Relaxed surfaces of HgTi2Cu (P4/nmm)

Miller indices refer to the conventional cell with roughly a = 3.1 Å, c = 13.9 Å. A slab's termination, or an adsorbate's site, needn't be the most stable one. Unless it was free, the lattice is the bulk crystal's, which may come from another functional.

A (001) slab (2 Cu, 2 Hg and 4 Ti atoms), relaxed in r2SCAN:
8
Lattice="3.1183 0 0 0 3.1183 0 0 0 26.1035" pbc="T T F"
Hg 2.339 2.339 7.363
Ti 0.78 0.78 9.248
Ti 2.339 2.339 10.994
Cu 0.78 0.78 12.416
Cu 2.339 2.339 13.688
Ti 0.78 0.78 15.109
Ti 2.339 2.339 16.855
Hg 0.78 0.78 18.741

A (001) slab with F added as an adsorbate (8 Cu, 1 F, 8 Hg and 16 Ti atoms), relaxed in r2SCAN with the first 16 atoms held:
33
Lattice="6.2365 0 0 0 6.2365 0 0 0 26.1035" pbc="T T F"
Hg 2.339 2.339 6.113
Hg 5.457 2.339 6.113
Hg 2.339 5.457 6.113
Hg 5.457 5.457 6.113
Ti 0.78 0.78 7.998
Ti 3.898 0.78 7.998
Ti 0.78 3.898 7.998
Ti 3.898 3.898 7.998
Ti 2.339 2.339 9.744
Ti 5.457 2.339 9.744
Ti 2.339 5.457 9.744
Ti 5.457 5.457 9.744
Cu 0.78 0.78 11.166
Cu 3.898 0.78 11.166
Cu 0.78 3.898 11.166
Cu 3.898 3.898 11.166
Cu 2.373 2.339 12.445
Cu 5.423 2.339 12.445
Cu 2.369 5.457 12.434
Cu 5.426 5.457 12.434
Ti 0.78 0.772 13.811
Ti 0.78 3.905 13.811
Ti 3.898 0.767 13.913
Ti 3.898 3.91 13.913
Ti 2.249 2.339 15.588
Ti 5.546 2.339 15.588
Ti 2.22 5.457 15.649
Ti 5.575 5.457 15.649
Hg 3.898 0.792 17.381
Hg 3.898 3.885 17.381
Hg 0.78 0.733 17.688
Hg 0.78 3.945 17.688
F 0.78 2.339 19.283

A (001) slab with F added as an adsorbate (8 Cu, 1 F, 8 Hg and 16 Ti atoms), relaxed in r2SCAN with the first 16 atoms held:
33
Lattice="6.2365 0 0 0 6.2365 0 0 0 26.1035" pbc="T T F"
Hg 2.339 2.339 6.113
Hg 5.457 2.339 6.113
Hg 2.339 5.457 6.113
Hg 5.457 5.457 6.113
Ti 0.78 0.78 7.998
Ti 3.898 0.78 7.998
Ti 0.78 3.898 7.998
Ti 3.898 3.898 7.998
Ti 2.339 2.339 9.744
Ti 5.457 2.339 9.744
Ti 2.339 5.457 9.744
Ti 5.457 5.457 9.744
Cu 0.78 0.78 11.166
Cu 3.898 0.78 11.166
Cu 0.78 3.898 11.166
Cu 3.898 3.898 11.166
Cu 2.339 2.339 12.445
Cu 5.457 2.339 12.44
Cu 2.339 5.457 12.44
Cu 5.457 5.457 12.418
Ti 0.768 0.768 13.855
Ti 3.91 0.768 13.855
Ti 0.768 3.91 13.855
Ti 3.91 3.91 13.855
Ti 2.339 2.339 15.541
Ti 5.457 2.339 15.605
Ti 2.339 5.457 15.605
Ti 5.457 5.457 15.67
Hg 0.756 0.756 17.523
Hg 3.921 0.756 17.523
Hg 0.756 3.921 17.523
Hg 3.921 3.921 17.523
F 2.339 2.339 18.772
